Relaxed surfaces of Zn8LiS8GaSe2 (P2/m)

Miller indices refer to the conventional cell with roughly a = 6.6 Å, b = 3.8 Å, c = 31.9 Å, beta = 98.0°. A slab's termination, or an adsorbate's site, needn't be the most stable one. Unless it was free, the lattice is the bulk crystal's, which may come from another functional.

A (001) slab (2 Ga, 2 Li, 16 S, 4 Se and 16 Zn atoms), relaxed in r2SCAN+rVV10:
40
Lattice="3.8341 0 0 0 6.6672 0 0 0 42.1841" pbc="T T F"
Se 0 6.652 7.016
Se 1.917 3.313 7.072
Ga 0 4.485 7.941
Zn 1.917 1.045 8.014
S 0 4.435 10.3
S 1.917 1.108 10.353
Zn 0 2.2 11.078
Zn 1.917 5.57 11.062
S 0 2.228 13.41
S 1.917 5.546 13.389
Zn 0 0 14.136
Zn 1.917 3.336 14.162
S 1.917 3.35 16.486
S 0 6.665 16.466
Zn 1.917 1.123 17.19
Zn 0 4.458 17.259
S 1.917 1.079 19.518
S 0 4.414 19.592
Zn 0 2.208 20.06
Li 1.917 5.522 20.146
Li 1.917 1.145 22.038
Zn 0 4.459 22.124
S 0 2.253 22.592
S 1.917 5.588 22.666
Zn 0 2.209 24.925
Zn 1.917 5.544 24.994
S 0 0.002 25.718
S 1.917 3.317 25.698
Zn 0 0 28.048
Zn 1.917 3.331 28.022
S 1.917 1.122 28.796
S 0 4.439 28.774
Zn 1.917 1.097 31.122
Zn 0 4.468 31.106
S 1.917 5.559 31.832
S 0 2.233 31.884
Ga 0 2.183 34.243
Zn 1.917 5.622 34.17
Se 1.917 3.354 35.112
Se 0 0.015 35.168

A (001) slab (4 Ga, 4 Li, 32 S, 8 Se and 32 Zn atoms), relaxed in r2SCAN+rVV10 with the first 42 atoms held:
80
Lattice="3.8341 0 0 0 6.6672 0 0 0 73.5671" pbc="T T F"
Li 1.917 5.523 20.146
Li 1.917 1.144 22.038
Zn 0 4.459 22.125
S 0 2.253 22.591
S 1.917 5.588 22.667
Zn 0 2.208 24.924
Zn 1.917 5.543 24.994
S 0 0.001 25.718
S 1.917 3.316 25.696
Zn 1.917 3.329 28.02
Zn 0 6.666 28.048
S 1.917 1.12 28.796
S 0 4.437 28.772
Zn 1.917 1.095 31.122
Zn 0 4.463 31.103
S 1.917 5.555 31.825
S 0 2.23 31.885
Ga 0 2.183 34.245
Zn 1.917 5.617 34.161
Se 1.917 3.355 35.112
Se 0 0.009 35.154
Se 0 2.276 38.413
Se 1.917 5.598 38.455
Ga 0 0.102 39.322
Zn 1.917 3.336 39.406
S 0 0.055 41.683
S 1.917 3.397 41.742
Zn 1.917 1.19 42.445
Zn 0 4.489 42.464
S 1.917 1.165 44.772
S 0 4.516 44.796
Zn 0 2.287 45.519
Zn 1.917 5.624 45.547
S 0 2.284 47.849
S 1.917 5.637 47.871
Zn 0 0.077 48.643
Zn 1.917 3.409 48.573
S 1.917 3.365 50.9
S 0 0.033 50.976
Zn 0 4.493 51.442
Li 1.917 1.141 51.529
Li 1.917 3.43 53.421
Se 0 6.652 7.016
Se 1.917 3.313 7.072
Ga 0 4.485 7.941
Zn 1.917 1.045 8.014
S 0 4.435 10.3
S 1.917 1.108 10.353
Zn 0 2.2 11.078
Zn 1.917 5.57 11.062
S 0 2.228 13.41
S 1.917 5.546 13.389
Zn 0 0 14.136
Zn 1.917 3.336 14.162
S 1.917 3.35 16.486
S 0 6.665 16.466
Zn 1.917 1.123 17.19
Zn 0 4.458 17.259
S 1.917 1.079 19.518
S 0 4.414 19.592
Zn 0 2.208 20.06
Zn 0 0.077 53.507
S 1.917 1.206 54.05
S 0 4.538 53.975
Zn 0 4.494 56.309
Zn 1.917 1.162 56.377
S 0 2.287 57.101
S 1.917 5.603 57.081
Zn 0 2.285 59.431
Zn 1.917 5.616 59.406
S 0 0.057 60.157
S 1.917 3.407 60.179
Zn 0 0.086 62.489
Zn 1.917 3.382 62.505
S 1.917 1.177 63.215
S 0 4.518 63.267
Zn 1.917 1.24 65.553
Ga 0 4.468 65.626
Se 1.917 5.64 66.495
Se 0 2.3 66.551
